Relaxed structures: amorphous Ni56W22N17Mo5

A learned potential made each cell by melting and quenching, and DFT then relaxed it at 0 K.

A cell of the glass, with its volume free (Mo5N16Ni54W21), relaxed in r2SCAN:
96
Lattice="10.3467 0 0 0 10.3467 0 0 0 10.3467" pbc="T T T"
W 8.281 1.776 0.11
Mo 0.544 8.032 0.095
Ni 2.041 1.81 0.293
Ni 3.984 4.949 0.278
Ni 5.009 0.259 0.366
Ni 4.301 2.569 0.406
Ni 6.492 4.147 0.352
N 9.622 6.335 0.465
N 8.349 3.827 0.744
Ni 0.145 0.593 0.839
Mo 2.703 9.853 0.827
W 1.224 5.534 0.87
Mo 10.339 3.02 1.161
N 4.107 6.679 1.178
Ni 8.707 9.532 1.34
Ni 7.048 7.843 1.457
Ni 4.717 8.503 1.599
Ni 6.337 2.041 1.658
W 2.694 3.459 2.108
W 5.629 5.727 2.221
W 9.36 7.198 2.234
Ni 0.764 9.237 2.33
W 6.545 10.066 2.337
Ni 4.268 1.158 2.47
W 2.512 7.419 2.468
Ni 1.736 1.172 2.617
N 7.589 6.177 2.574
Ni 8.578 1.436 2.663
W 8.018 4.009 2.73
N 2.096 5.389 2.722
N 4.361 4.324 2.976
Ni 0.273 5.119 3.148
Ni 3.083 9.62 3.351
Ni 9.018 9.489 3.687
N 2.109 2.585 3.841
W 5.716 3.158 3.843
Ni 4.72 7.231 3.847
Ni 0.485 7.658 4.068
W 7.287 7.763 4.084
W 0.141 2.617 4.177
N 9.328 4.306 4.246
N 9.533 0.918 4.337
N 6.327 9.507 4.331
Ni 5.664 0.9 4.467
W 3.235 5.173 4.499
Ni 6.6 5.481 4.533
Mo 0.859 10.07 4.713
Mo 3.284 1.442 5.002
Ni 9.081 6.008 5.017
Ni 2.756 7.904 5.027
N 3.578 9.717 5.198
N 4.196 3.532 5.338
Ni 7.891 3.69 5.412
N 1.571 4.821 5.564
Ni 7.562 10.071 5.731
Ni 9.243 8.228 5.808
W 5.215 8.864 5.907
Ni 9.003 1.666 6.033
Ni 4.648 6.48 6.11
W 0.949 6.636 6.166
Ni 7.06 6.851 6.397
Ni 1.129 1.657 6.518
Ni 6.444 1.961 6.496
W 5.806 4.361 6.544
W 0.001 3.947 6.567
W 2.273 9.731 6.869
N 2.945 1.231 7.014
Ni 3.983 2.778 7.045
Ni 2.848 5.017 7.008
Ni 9.992 10.18 7.088
Ni 9.136 6.277 7.546
Ni 2.933 7.433 7.482
N 1.057 2.98 7.797
W 7.952 8.72 7.782
Ni 5.841 10.261 7.758
Ni 7.968 3.395 7.862
Ni 0.301 8.178 8.004
Ni 7.993 0.897 8.068
Ni 5.684 7.855 8.17
Ni 4.455 5.825 8.41
Ni 6.903 5.565 8.491
Ni 1.179 5.981 8.579
Ni 3.6 1.262 8.804
Ni 10.198 1.862 8.775
Ni 5.178 3.71 8.823
Ni 3.878 9.242 8.881
W 2.529 3.599 9.143
Ni 1.378 10.166 9.131
Ni 6.169 1.74 9.308
Ni 9.345 9.831 9.421
W 9.198 4.759 9.558
N 0.774 4.394 9.654
Ni 8.311 7.338 9.733
Ni 6.954 9.536 9.941
W 2.989 7.295 9.972
Ni 5.758 6.654 10.252

A cell of the glass, with its volume free (Mo5N18Ni58W23), relaxed in r2SCAN:
104
Lattice="10.6242 0 0 0 10.6242 0 0 0 10.6242" pbc="T T T"
Ni 6.014 2.736 0.13
N 4.64 4.157 0.349
N 5.878 6.817 0.278
Ni 7.853 10.042 0.316
N 2.948 0.919 0.381
N 0.806 5.925 0.42
Ni 2.554 6.52 0.458
Ni 9.773 3.708 0.655
W 7.797 7.273 0.696
Ni 9.881 8.797 0.734
W 1.199 0.218 0.976
Ni 1.136 2.847 1.361
Ni 3.973 10.323 1.372
Ni 9.508 1.058 1.504
Mo 6.067 5.074 1.496
Ni 4.543 7.23 1.482
Ni 3.329 4.307 1.683
Ni 2.277 8.551 1.721
Ni 6.727 0.878 1.846
Ni 6.034 9.127 1.785
Ni 7.742 3.057 1.884
W 0.328 7.022 1.892
Ni 8.8 5.451 2.049
Ni 3.035 1.84 2.22
Ni 5.358 2.834 2.66
W 8.285 9.596 2.667
Ni 0.281 9.438 2.8
Ni 2.847 6.192 3.107
Ni 7.4 7.227 3.077
Ni 0.755 1.397 3.195
W 9.98 3.532 3.224
Ni 4.132 8.737 3.273
Ni 2.425 10.376 3.383
Ni 4.818 0.596 3.543
Ni 1.824 3.75 3.617
Ni 5.22 6.43 3.602
Ni 0.51 5.722 3.75
N 8.106 2.94 3.823
W 7.096 4.667 3.862
W 8.952 1.175 4.109
Ni 1.855 8.09 4.144
N 9.616 9.713 4.145
N 7.171 0.216 4.289
N 4.612 2.473 4.301
Ni 4.167 4.388 4.278
Ni 8.986 5.87 4.552
Mo 6.173 9.141 4.553
W 2.83 1.814 4.834
Ni 8.767 8.265 4.936
Ni 0.311 2.052 5.402
Ni 5.901 3.233 5.4
Ni 6.8 6.833 5.39
Ni 4.155 7.567 5.372
W 0.473 9.999 5.381
W 2.286 5.59 5.513
W 3.521 9.915 5.505
Ni 10.583 4.439 5.718
Ni 0.242 7.033 5.734
Ni 8.682 2.806 6.013
N 5.3 10.261 6.308
W 7.073 0.693 6.353
Ni 7.612 4.782 6.444
Ni 2.018 8.258 6.494
W 5.117 5.51 6.645
N 7.805 7.966 6.574
N 5.727 2.071 6.797
N 3.368 6.69 6.798
Ni 1.855 0.793 6.903
N 2.962 2.431 6.857
Ni 9.098 9.32 7.025
W 9.042 6.529 7.123
W 6.059 8.622 7.277
W 9.772 1.141 7.545
W 1.063 3.042 7.527
W 4.227 1.135 7.666
Ni 0.721 5.454 7.726
Ni 0.64 9.784 7.921
Ni 3.147 4.23 7.956
W 6.724 3.274 8.104
N 5.674 6.809 8.143
Ni 3.067 9.537 8.139
N 7.817 1.443 8.167
N 5.015 4.313 8.231
Ni 0.187 7.667 8.275
Ni 9.324 4.045 8.412
W 2.506 6.879 8.565
Ni 7.499 10.303 8.627
Ni 7.299 5.956 8.697
N 4.76 9.558 8.924
Ni 8.675 8.292 9.239
Ni 1.92 0.713 9.264
N 5.02 1.846 9.375
W 4.692 5.772 9.638
Ni 0.157 2.21 9.767
Ni 6.251 8.483 9.836
Ni 10.009 10.529 9.819
Mo 1.381 4.381 9.947
Mo 9.706 6.102 10.002
W 8.335 1.937 10.076
Ni 1.376 8.791 10.075
Ni 3.78 8.454 10.181
W 5.597 0.155 10.294
Mo 3.327 2.718 10.348
Ni 7.78 4.452 10.406

A cell of the glass, with its volume free (Mo5N16Ni54W21), relaxed in r2SCAN:
96
Lattice="10.3612 0 0 0 10.3612 0 0 0 10.3612" pbc="T T T"
Ni 1.629 9.194 0.183
Mo 7.022 2.171 0.821
N 5.476 3.392 0.789
Mo 9.544 7.427 0.8
W 7.62 9.647 0.795
Ni 1.137 1.911 0.931
W 0.925 4.784 0.883
N 5.448 6.171 1.005
W 3.564 3.054 1.143
Ni 8.872 4.179 1.139
Ni 5.187 0.197 1.156
Ni 7.388 6.167 1.286
Ni 10.158 10.029 1.299
Ni 3.48 8.561 1.437
W 3.502 6.046 1.542
Ni 5.771 8.014 1.594
Ni 2.831 0.559 1.887
Ni 1.373 7.23 1.965
N 7.86 0.889 2.078
Ni 9.421 1.952 2.127
N 2.411 4.371 2.15
N 8.854 8.822 2.149
W 5.802 4.48 2.386
Ni 9.636 5.77 2.771
Ni 4.443 1.866 3.147
Ni 7.798 3.289 3.18
N 6.844 6.11 3.187
Ni 2.001 9.056 3.223
Ni 0.536 0.573 3.312
W 1.857 2.698 3.293
N 4.377 5.634 3.299
Ni 7.346 8.909 3.367
W 4.682 9.68 3.363
Ni 1.497 5.199 3.573
W 9.998 8.268 3.616
W 6.889 0.971 3.765
Ni 9.989 3.64 4.094
W 5.443 7.233 4.159
Ni 2.651 0.607 4.376
N 9.079 6.735 4.463
Ni 5.809 3.048 4.699
Mo 7.757 5.159 4.701
Ni 1.835 7.198 4.733
Ni 8.882 10.292 4.983
W 3.846 5.067 5.153
Ni 0.544 1.76 5.294
Ni 4.746 0.786 5.426
Ni 8.24 2.392 5.383
Ni 3.308 2.652 5.385
N 3.725 7.064 5.378
N 5.843 4.817 5.454
Ni 10.226 5.741 5.549
Ni 3.601 8.958 5.478
Ni 6.372 9.426 5.536
Ni 0.979 9.495 5.513
N 6.588 7.538 5.72
Ni 1.61 4.239 5.761
W 8.482 7.885 6.097
N 1.278 7.904 6.492
Ni 6.613 1.29 6.597
W 2.615 0.647 6.832
Ni 9.706 3.605 6.756
W 6.246 3.885 7.113
N 9.044 9.535 7.125
W 9.727 1.014 7.231
W 2.746 6.69 7.155
Ni 8.456 5.558 7.264
Ni 1.365 2.54 7.377
Ni 3.494 4.065 7.464
Ni 6.044 7.905 7.489
Ni 4.474 1.931 7.617
Ni 0.053 7.083 7.642
Ni 4.648 9.849 7.611
N 4.405 7.2 8.039
Ni 1.821 9.024 7.96
W 1.107 4.863 8.149
N 6.799 5.557 8.093
Ni 7.911 2.373 8.237
W 7.362 9.907 8.193
Ni 1.026 0.7 9.098
W 9.845 9 9.113
Mo 7.791 7.276 9.205
Ni 5.849 1.061 9.287
Ni 2.669 2.507 9.326
Ni 5.04 3.537 9.349
Ni 7.429 4.448 9.446
W 5.306 6.074 9.378
W 10.3 2.987 9.487
Ni 9.557 5.558 9.486
Ni 3.436 7.934 9.459
Mo 3.473 0.226 9.743
Ni 3.051 4.99 9.657
Ni 5.637 8.939 9.712
Ni 9.002 0.839 9.77
Ni 1.32 6.842 9.808
N 8.385 2.941 10.048

A cell of the glass, with its volume free (Mo5N18Ni58W23), relaxed in r2SCAN:
104
Lattice="10.6345 0 0 0 10.6345 0 0 0 10.6345" pbc="T T T"
W 4.516 0.513 0.221
Ni 6.903 7.585 0.203
N 9.756 0.354 0.506
Ni 2.157 1.145 0.627
W 1.08 3.38 0.643
Ni 7.624 3.188 0.714
Ni 2.977 5.092 0.727
Ni 5.213 3.962 0.757
Ni 6.657 10.069 1.013
N 7.339 1.337 1.144
Ni 9.384 4.814 1.235
Ni 4.594 8.935 1.322
Ni 4.776 6.6 1.408
W 9.193 7.381 1.647
Ni 2.476 7.939 1.594
W 0.43 9.892 1.657
N 0.583 7.874 1.802
W 6.888 5.495 1.911
Ni 3.824 2.295 1.976
N 0.155 2.377 2.049
W 0.948 5.882 1.987
Mo 9.044 1.489 2.217
Ni 8.619 9.529 2.222
Ni 2.865 10.267 2.243
W 6.246 2.203 2.591
Ni 6.452 8.182 2.601
Ni 4.989 0.15 2.95
Ni 2.417 3.973 2.98
Ni 4.791 4.573 3.004
W 1.54 1.434 3.126
N 7.72 6.868 3.084
Ni 3.124 6.241 3.16
Ni 0.006 3.738 3.283
Ni 8.195 3.727 3.259
Ni 7.223 10.459 3.636
Ni 3.678 8.593 3.705
W 9.367 5.869 3.814
Ni 0.213 7.934 3.783
Ni 9.916 10.443 3.979
Ni 1.534 9.772 4.364
Ni 1.13 5.562 4.452
Ni 8.491 8.232 4.482
N 6.332 2.493 4.636
W 4.263 2.766 4.649
W 5.572 6.805 4.596
N 2.632 1.659 4.84
N 3.656 7.037 4.764
Ni 5.647 9.232 4.84
W 8.252 1.652 4.878
N 8.055 4.85 4.891
Ni 6.215 4.493 4.991
Ni 1.672 3.252 5.188
W 3.546 10.624 5.271
Ni 5.848 0.826 5.411
N 6.958 7.934 5.587
W 9.639 3.969 5.749
Mo 3.528 5.195 5.67
Ni 2.064 7.614 5.724
N 9.36 0.196 5.832
Ni 10.303 6.735 5.96
Ni 7.779 6.222 6.237
W 10.482 9.143 6.156
W 7.6 9.799 6.298
N 8.285 2.762 6.641
N 0.696 2.955 6.725
Ni 6.256 2.725 6.802
Ni 1.502 0.114 6.893
Ni 1.05 4.805 6.941
Mo 10.041 1.615 7.11
Ni 5.752 8.116 7.065
N 3.434 0.061 7.219
N 2.365 6.06 7.183
W 5.583 5.212 7.338
Ni 3.913 3.038 7.543
Ni 7.79 4.187 7.827
Ni 3.882 6.938 7.81
W 5.307 0.045 7.99
N 7.465 0.178 7.978
Ni 9.705 5.542 8.015
Ni 1.104 7.137 8.033
Ni 9.222 7.985 7.962
Ni 2.98 9.069 8.014
Ni 1.51 2.841 8.42
Ni 7.161 6.736 8.522
Ni 0.507 9.376 8.592
Ni 2.941 0.913 8.85
W 2.936 4.918 8.819
Ni 7.189 9.118 8.819
N 9.398 1.885 8.968
W 5.798 3.173 9.225
N 5.879 1.234 9.564
W 4.922 8.482 9.573
Mo 0.392 0.841 9.668
W 9.612 3.706 9.665
W 7.916 0.863 9.837
Ni 5.042 5.921 9.752
Ni 0.764 5.526 9.974
Ni 9.128 6.531 10.026
Ni 2.89 7.15 10.019
Ni 3.393 2.871 10.13
Ni 7.289 5.075 10.148
Mo 9.063 9.196 10.297
Ni 0.579 7.922 10.443
Ni 2.569 9.589 10.396

A cell of the glass, with its volume free (Mo5N16Ni54W21), relaxed in r2SCAN:
96
Lattice="10.3574 0 0 0 10.3574 0 0 0 10.3574" pbc="T T T"
W 1.202 2.359 0.034
Ni 7.685 6.134 0.034
Ni 8.161 0.484 0.15
W 5.761 2.609 0.191
W 5.226 7.07 0.174
N 7.716 2.293 0.283
Ni 9.816 4.288 0.268
Ni 4.189 4.751 0.4
Ni 2.896 6.906 0.727
N 9.464 6.03 0.851
N 8.426 9.114 0.94
W 1.756 4.867 1.163
Ni 10.3 0.681 1.441
Ni 1.842 8.973 1.398
Ni 0.353 7.27 1.483
N 6.811 6.902 1.603
W 6.541 8.997 1.593
Ni 4.773 0.533 1.892
Ni 2.17 0.908 1.932
W 6.293 4.952 1.871
W 3.35 3.013 2.043
W 8.425 2.442 2.08
Ni 4.271 8.191 2.201
N 8.147 4.39 2.331
Ni 0.508 2.893 2.439
Ni 8.493 10.059 2.648
Ni 3.973 5.513 2.727
Ni 5.768 2.762 2.762
W 9.85 5.365 2.768
W 2.184 7.104 3.237
N 0.166 7.258 3.45
Ni 3.123 9.682 3.417
Ni 1.825 4.552 3.655
W 6.499 7.271 3.674
Mo 0.521 9.316 3.68
Ni 5.643 9.684 3.841
Ni 7.204 1.293 3.961
Ni 9.723 1.327 4.003
Ni 4.404 1.353 4.073
Ni 7.652 4.021 4.088
W 1.976 1.849 4.296
Ni 3.825 3.631 4.467
Ni 5.543 5.271 4.623
Ni 4.243 7.72 4.591
N 1.994 10.27 4.799
Mo 10.246 3.566 5.025
Ni 8.503 6.072 4.991
Ni 0.623 6.155 5.075
N 7.719 7.768 5.124
Mo 8.411 9.637 5.196
Ni 5.894 2.903 5.3
Ni 3.099 5.774 5.377
N 10.273 9.051 5.575
W 3.695 9.899 5.849
N 8.53 4.087 5.868
Ni 5.848 0.694 5.982
Ni 6.09 8.64 5.976
Ni 0.657 0.462 6.101
W 8.185 2.043 6.124
W 2.032 3.779 6.346
Ni 3.788 2.057 6.351
Ni 5.155 6.548 6.631
N 9.869 6.466 6.603
Ni 2.944 7.738 6.748
Ni 4.518 4.31 6.824
W 6.954 4.676 6.845
N 8.706 0.262 6.978
Mo 7.967 7.134 7.297
W 0.303 8.299 7.302
Ni 0.083 2.496 7.447
Ni 1.389 6.063 7.392
Ni 5.962 2.585 7.843
Mo 9.523 4.751 7.802
N 6.803 8.728 7.786
Ni 2.316 9.793 7.805
W 7.052 0.353 8.069
Ni 2.174 1.718 8.145
Ni 4.457 0.644 8.155
W 4.861 8.464 8.309
Ni 9.964 0.326 8.369
W 3.57 5.861 8.507
N 7.746 5.503 8.577
N 9.394 7.781 8.758
Ni 8.246 2.6 8.851
Ni 3.833 3.301 8.864
Ni 1.519 4.26 8.872
Ni 2.174 7.893 9.131
N 10.08 3.154 9.168
Ni 5.985 4.764 9.24
Ni 0.287 6.392 9.613
Ni 7.367 8.55 9.587
Ni 1.546 0.056 9.902
Ni 5.742 0.096 10.128
W 10.025 8.942 10.204
Ni 3.571 1.395 10.33
Ni 3.733 9.331 10.348

A cell of the glass, with its volume free (Mo5N18Ni58W23), relaxed in r2SCAN:
104
Lattice="10.651 0 0 0 10.651 0 0 0 10.651" pbc="T T T"
Ni 6.186 0.733 0.006
W 4.715 7.003 0.007
N 0.222 3.734 0.126
Ni 6.779 5.28 0.103
Ni 0.264 1.659 0.392
Ni 1.968 6.589 0.351
Ni 3.642 0.228 0.536
Ni 8.404 1.373 0.756
Ni 1.312 10.248 0.792
Ni 4.415 2.531 0.924
Ni 3.45 4.953 1.095
Mo 8.951 5.951 1.205
Ni 5.314 9.191 1.153
Ni 7.65 9.655 1.252
Ni 7.954 3.6 1.542
Ni 2.95 8.624 1.637
Ni 6.63 7.199 1.716
Mo 0.656 7.946 1.817
Ni 2.102 1.661 1.946
N 4.887 6.324 1.903
Mo 0.51 4.367 2.012
Ni 9.919 10.06 1.971
W 5.759 4.55 2.171
W 6.24 1.132 2.396
Ni 10.057 1.736 2.602
N 8.08 1.892 2.637
N 5.1 2.72 2.713
W 8.651 7.929 2.773
Ni 2.347 6.003 2.892
Ni 4.172 10.265 2.891
Mo 3.156 3.543 3.09
W 4.445 7.719 3.302
Ni 6.502 9.296 3.27
W 1.579 10.405 3.368
N 10.203 3.557 3.508
Ni 10.592 6.429 3.518
Ni 8.376 5.269 3.613
W 8.411 0.18 3.887
N 6.537 4.877 3.923
Ni 10.385 8.908 4.04
Ni 6.619 6.81 4.24
Ni 1.988 7.974 4.165
Ni 3.373 1.329 4.328
W 1.019 2.547 4.345
Ni 8.729 2.742 4.421
Ni 4.425 5.37 4.437
Ni 5.25 2.859 4.599
Ni 5.773 0.442 4.829
N 0.888 0.612 4.997
Ni 3.418 9.645 4.999
Ni 10.292 4.666 5.055
Ni 8.237 8.372 5.115
W 1.972 5.625 5.321
Ni 5.755 8.812 5.396
Ni 3.087 3.451 5.576
W 6.716 4.558 5.823
Ni 3.837 7.385 5.76
Ni 10.634 7.366 5.79
Ni 10.506 9.973 6.022
Ni 7.084 2.13 6.055
Ni 8.644 6.107 6.139
Ni 7.754 10.436 6.24
Ni 4.504 1.646 6.546
W 2.041 0.916 6.625
Ni 9.527 1.422 6.619
Ni 0.928 3.342 6.685
Ni 8.841 3.656 6.794
Ni 4.298 5.257 6.824
Mo 6.476 6.998 6.791
N 1.318 6.635 7.016
W 1.902 8.637 7.024
W 4.39 9.994 7.165
N 9.243 10.251 7.359
Ni 10.573 5.442 7.461
Ni 8.817 8.331 7.454
N 0.488 1.732 7.609
Ni 5.612 3.369 7.73
Ni 6.543 9.12 7.799
Ni 3.142 3.121 7.926
Ni 6.342 0.936 8.029
Ni 4.384 7.63 8.116
N 2.571 10.326 8.108
W 2.404 5.647 8.336
N 1.604 3.872 8.614
W 8.292 5.478 8.573
Ni 5.806 5.674 8.638
N 8.384 3.47 8.693
N 0.815 8.654 8.755
W 10.319 2.964 8.927
W 8.36 10.64 9.024
W 4.374 1.58 9.267
Ni 1.942 1.021 9.382
N 3.044 7.067 9.52
Ni 5.102 9.609 9.532
W 2.628 9.013 9.708
Ni 4.601 4.152 9.834
W 7.195 7.76 9.789
N 9.524 1.29 9.856
W 6.885 3.002 9.866
N 9.17 6.636 9.893
Ni 0.06 5.495 10.04
W 10.271 8.248 10.141
N 8.544 9.253 10.356
W 2.222 3.337 10.474
